Relaxed surfaces of YMgCu4 (P63mc)

Miller indices refer to the conventional cell with roughly a = 5.1 Å, c = 8.3 Å. A slab's termination, or an adsorbate's site, needn't be the most stable one. Unless it was free, the lattice is the bulk crystal's, which may come from another functional.

A (10-10) slab (24 Cu, 6 Mg and 6 Y atoms), relaxed in r2SCAN:
36
Lattice="5.0762 0 0 0 8.2468 0 0 0 27.0276" pbc="T T F"
Y 0 4.582 7.633
Mg 0 7.898 7.665
Cu 2.538 6.192 7.779
Cu 1.248 2.05 8.509
Cu 3.828 2.05 8.509
Cu 2.538 4.074 9.085
Cu 2.538 8.211 9.101
Cu 1.241 6.156 9.855
Cu 3.835 6.156 9.855
Y 0 0.528 10.602
Cu 2.538 2.07 10.631
Mg 0 3.644 10.574
Mg 2.538 7.75 12.035
Y 2.538 4.652 12.061
Cu 0 6.195 12.052
Cu 1.267 2.063 12.785
Cu 3.809 2.063 12.785
Cu 0 4.072 13.51
Cu 0 8.195 13.518
Cu 1.267 6.186 14.242
Cu 3.809 6.186 14.242
Y 2.538 0.529 14.966
Cu 0 2.072 14.976
Mg 2.538 3.627 14.992
Y 0 4.651 16.425
Cu 2.538 6.194 16.397
Mg 0 7.767 16.453
Cu 1.241 2.032 17.173
Cu 3.835 2.032 17.173
Cu 2.538 4.088 17.927
Cu 2.538 8.198 17.943
Cu 1.248 6.174 18.518
Cu 3.828 6.174 18.518
Cu 2.538 2.068 19.249
Y 0 0.459 19.395
Mg 0 3.775 19.363

A (0001) slab (16 Cu, 4 Mg and 4 Y atoms), relaxed in r2SCAN with the first 8 atoms held:
24
Lattice="5.0762 0 0 -2.5381 4.3961 0 0 0 30.2636" pbc="T T F"
Mg 0 2.931 13.35
Cu 0 0 13.78
Y 2.538 1.465 14.367
Cu 0 1.468 15.897
Cu -1.267 3.662 15.897
Cu 1.267 3.662 15.897
Mg 2.538 1.465 17.474
Cu 0 0 17.903
Cu 0 1.484 7.777
Cu -1.253 3.654 7.777
Cu 1.253 3.654 7.777
Mg 2.538 1.465 8.876
Cu 0 0 9.694
Y 0 2.931 10.257
Cu 1.276 0.736 11.771
Cu 3.801 0.736 11.771
Cu 2.538 2.923 11.771
Y 0 2.931 18.456
Cu 1.275 0.736 20.036
Cu 3.801 0.736 20.036
Cu 2.538 2.923 20.036
Mg 0 2.931 21.528
Cu 0 0 22.037
Y 2.538 1.465 22.59

A (10-12) slab (32 Cu, 8 Mg and 8 Y atoms), relaxed in r2SCAN with the first 18 atoms held:
48
Lattice="5.0762 0 0 0 12.0546 0 0 0 27.0688" pbc="T T F"
Y 0 6.69 11.399
Cu 2.538 2.776 11.514
Cu 2.538 5.22 11.973
Cu 0 11.247 11.973
Cu 2.538 7.738 12.513
Mg 0 3.857 12.662
Cu 1.271 1.176 13.015
Cu 3.805 1.176 13.015
Y 2.538 10.58 13.404
Mg 0 8.815 13.665
Cu 1.267 6.133 14.019
Cu 3.809 6.133 14.019
Y 2.538 3.484 14.406
Cu 0 11.625 14.521
Cu 0 2.013 14.981
Cu 2.538 8.04 14.981
Cu 0 4.532 15.521
Mg 2.538 0.651 15.67
Mg 0 3.175 7.841
Cu 1.257 0.515 8.204
Cu 3.82 0.515 8.204
Y 2.538 9.863 8.393
Cu 0 5.984 8.706
Cu 2.538 2.41 8.992
Cu 0 8.356 9.037
Mg 2.538 6.796 9.407
Cu 0 10.853 9.471
Cu 1.277 4.339 10.001
Cu 3.799 4.339 10.001
Y 0 1.716 10.464
Mg 2.538 11.974 10.657
Cu 1.293 9.344 10.995
Cu 3.783 9.344 10.995
Cu 1.264 10.048 16.041
Cu 3.813 10.048 16.041
Y 0 7.394 16.38
Mg 2.538 5.586 16.633
Cu 1.26 2.956 17.002
Cu 3.816 2.956 17.002
Y 0 0.324 17.508
Cu 2.538 8.489 17.597
Cu 0 4.811 18.012
Cu 2.538 10.914 17.981
Cu 2.538 1.288 18.307
Mg 0 9.306 18.744
Cu 1.28 6.74 18.816
Cu 3.796 6.74 18.816
Y 2.538 4.032 19.277

A (11-22) slab (40 Cu, 10 Mg and 10 Y atoms), relaxed in r2SCAN with the first 22 atoms held:
60
Lattice="8.7922 0 0 0 9.6839 0 0 0 25.2807" pbc="T T F"
Cu 5.864 3.938 11.146
Cu 7.325 8.78 11.146
Mg 2.931 0.439 11.973
Mg 1.465 5.281 11.973
Cu 0 0.805 12.198
Cu 3.662 3.272 12.229
Cu 8.058 3.274 12.225
Cu 4.396 5.647 12.198
Cu 0.734 8.114 12.229
Cu 5.13 8.116 12.225
Y 5.861 1.305 12.506
Y 7.327 6.147 12.506
Cu 1.468 2.608 13.308
Cu 2.928 7.45 13.308
Mg 5.861 3.95 14.134
Mg 7.327 8.792 14.134
Cu 3.662 1.943 14.387
Cu 8.058 1.941 14.39
Cu 0 4.316 14.36
Cu 0.734 6.785 14.387
Cu 5.13 6.783 14.39
Cu 4.396 9.158 14.36
Mg 2.814 3.01 7.643
Mg 1.582 7.852 7.643
Cu 5.075 1.077 8.039
Cu 0.047 3.427 8.041
Cu 8.113 5.919 8.039
Cu 4.349 8.269 8.041
Cu 0.728 1.107 8.057
Y 5.894 3.962 8.112
Cu 3.668 5.948 8.057
Y 7.294 8.804 8.112
Cu 2.904 0.407 8.976
Cu 1.492 5.249 8.976
Mg 7.307 1.753 9.8
Mg 5.882 6.595 9.8
Cu 4.404 2.157 10.057
Cu 3.702 4.573 10.052
Cu 8.017 4.589 10.087
Cu 8.784 6.999 10.057
Cu 0.694 9.415 10.052
Cu 5.171 9.431 10.087
Y 1.46 2.631 10.371
Y 2.936 7.472 10.371
Y 2.899 4.823 14.67
Y 1.497 9.665 14.67
Cu 5.878 1.255 15.508
Cu 7.311 6.097 15.508
Cu 4.421 3.01 16.444
Cu 8.767 7.852 16.444
Cu 3.665 0.579 16.502
Cu 8.076 0.608 16.453
Mg 1.611 2.573 16.544
Cu 0.731 5.421 16.502
Cu 5.112 5.45 16.453
Mg 2.785 7.415 16.544
Y 7.282 3.466 16.84
Y 5.906 8.308 16.84
Cu 2.961 4.796 17.367
Cu 1.435 9.638 17.367

A (10-13) slab (40 Cu, 10 Mg and 10 Y atoms), relaxed in r2SCAN with the first 19 atoms held:
60
Lattice="5.0762 0 0 2.5381 15.5545 0 0 0 26.7115" pbc="T T F"
Mg 2.538 12.515 11.317
Cu 2.538 0.797 11.921
Cu 5.076 4.344 12.069
Cu 2.538 7.949 12.312
Y 5.076 11.811 12.955
Cu 3.805 14.485 13.088
Cu 6.347 14.485 13.088
Cu 2.538 10.257 13.235
Mg 5.076 1.631 13.259
Y 2.538 3.413 13.344
Cu 1.271 6.088 13.475
Cu 3.805 6.088 13.475
Mg 5.076 8.787 13.647
Cu 2.538 12.624 14.251
Cu 2.538 0.616 14.4
Cu 5.076 4.222 14.642
Y 2.538 8.084 15.286
Cu 3.809 10.758 15.419
Cu 6.343 10.758 15.419
Cu 2.538 15.347 7.909
Y 2.538 3.697 8.3
Cu 5.076 2.091 8.62
Cu 1.273 6.357 8.635
Cu 3.803 6.357 8.635
Mg 5.076 8.88 8.562
Mg 2.538 0.494 8.693
Y 2.538 10.903 8.691
Cu 3.803 13.511 8.935
Cu 6.35 13.511 8.935
Cu 5.076 4.456 9.554
Cu 2.538 8.157 9.645
Cu 5.076 11.621 9.923
Y 5.076 0.03 10.602
Cu 1.298 2.676 10.743
Cu 3.778 2.676 10.743
Mg 2.538 5.342 10.934
Cu 5.076 13.968 10.951
Y 5.076 7.166 11.058
Cu 3.793 9.828 11.119
Cu 6.359 9.828 11.119
Cu 5.076 6.507 15.583
Mg 5.076 13.416 15.572
Y 2.538 15.249 15.629
Cu 1.27 2.363 15.809
Cu 3.806 2.363 15.809
Mg 2.538 5.036 15.952
Cu 5.076 8.894 16.523
Cu 2.538 12.368 16.806
Cu 2.538 0.541 17.041
Y 5.076 4.304 17.652
Cu 1.271 7.013 17.7
Cu 3.806 7.013 17.7
Cu 2.538 2.824 17.896
Cu 3.799 14.192 17.912
Cu 6.354 14.192 17.912
Y 5.076 11.479 17.996
Mg 2.538 9.428 18.183
Mg 5.076 1.123 18.333
Cu 2.538 5.158 18.627
Cu 5.076 8.75 18.885

A (20-21) slab (40 Cu, 10 Mg and 10 Y atoms), relaxed in r2SCAN with the first 23 atoms held:
60
Lattice="5.0762 0 0 2.5381 17.0695 0 0 0 25.5656" pbc="T T F"
Y 2.538 2.612 11.098
Cu 2.538 8.452 11.14
Cu 3.809 16.988 11.137
Cu 6.343 16.988 11.137
Cu 2.538 14.753 11.3
Cu 5.076 4.091 11.489
Mg 5.076 9.976 11.544
Cu 3.809 12.625 11.493
Cu 6.343 12.625 11.493
Mg 2.538 5.615 11.898
Cu 5.076 1.668 12.362
Y 5.076 14.943 12.868
Y 2.538 10.581 13.222
Cu 1.271 7.887 13.261
Cu 3.805 7.887 13.261
Cu 2.538 16.421 13.264
Cu 5.076 5.652 13.424
Cu 1.271 3.525 13.617
Cu 3.805 3.525 13.617
Cu 5.076 12.06 13.613
Mg 2.538 0.875 13.668
Mg 2.538 13.583 14.022
Cu 5.076 9.637 14.486
Mg 5.076 6.765 7.843
Cu 2.538 2.774 8.384
Y 2.538 16.103 8.669
Y 5.076 11.667 8.922
Cu 2.538 0.467 9.082
Cu 3.829 8.975 9.106
Cu 6.324 8.975 9.106
Mg 5.076 2.208 9.228
Cu 2.538 6.799 9.176
Cu 1.27 4.696 9.359
Cu 3.806 4.696 9.359
Cu 2.538 13.231 9.419
Mg 5.076 14.698 9.796
Cu 2.538 10.801 10.183
Y 5.076 6.975 10.789
Y 2.538 5.807 14.953
Y 5.076 1.505 15.308
Cu 5.076 7.382 15.387
Cu 3.777 15.82 15.388
Cu 6.376 15.82 15.388
Cu 5.076 13.627 15.573
Cu 2.538 2.967 15.69
Cu 3.823 11.504 15.691
Cu 6.329 11.504 15.691
Mg 2.538 8.814 15.765
Mg 5.076 4.529 16.527
Cu 2.538 0.547 16.619
Y 2.538 13.675 17.185
Cu 1.31 6.802 17.355
Cu 3.766 6.802 17.355
Cu 5.076 15.347 17.4
Cu 2.538 4.597 17.524
Y 5.076 9.552 17.518
Cu 2.538 10.774 17.602
Cu 1.248 2.377 17.691
Cu 3.828 2.377 17.691
Mg 2.538 16.908 17.901
